Relaxed point defects in TiWB2 (Amm2)

Each is one defect in a periodic cell, named by the atoms that it adds and removes. Nearby atoms may have rearranged, and its site needn't be the most stable one. Unless it was free, the lattice is the bulk crystal's, which may come from another functional.

One interstitial H atom (B20HTi10W10), relaxed in r2SCAN with the lattice free:
41
Lattice="6.1525 1.5883 -4.2114 6.1524 1.5883 4.2112 -6.1518 -9.5321 0.0001" pbc="T T T"
B 1.514 -6.361 -3.781
B 4.606 -0.012 -3.741
Ti 3.066 -4.741 -3.051
Ti 3.065 -1.599 -3.021
Ti 6.145 1.581 -3.023
H 3.066 -6.362 -2.201
W -1.546 -6.358 -1.279
W 1.51 -6.36 -1.263
W 1.527 -3.189 -1.281
W 4.605 -3.188 -1.281
W 4.605 -0.011 -1.281
W 7.68 -0.004 -1.281
B -3.086 -7.95 -0.565
B -0.013 -4.769 -0.552
B 6.141 -4.77 -0.558
B -0.008 -1.6 -0.552
B 3.066 -1.603 -0.564
B 6.142 -1.596 -0.557
B 6.144 1.578 -0.558
B 3.066 -4.747 -0.519
B 9.218 1.555 -0.519
B -1.534 -7.951 0.431
B -1.545 -4.765 0.459
B 1.526 -4.768 0.47
B 4.607 -4.769 0.471
B 1.525 -1.604 0.459
B 4.607 -1.603 0.457
B 7.677 -1.589 0.457
B 7.677 1.577 0.471
Ti -0.013 -6.361 1.188
Ti 3.066 -6.362 1.188
Ti -0.01 -3.184 1.189
Ti 3.067 -3.182 1.19
Ti 6.145 -3.182 1.187
Ti 3.066 -0.039 1.161
Ti 6.14 -0.01 1.187
W -1.53 -7.952 2.948
W 1.527 -4.769 2.93
W 4.605 -1.591 2.931
W 7.678 1.578 2.932
B 3.066 -3.177 3.647
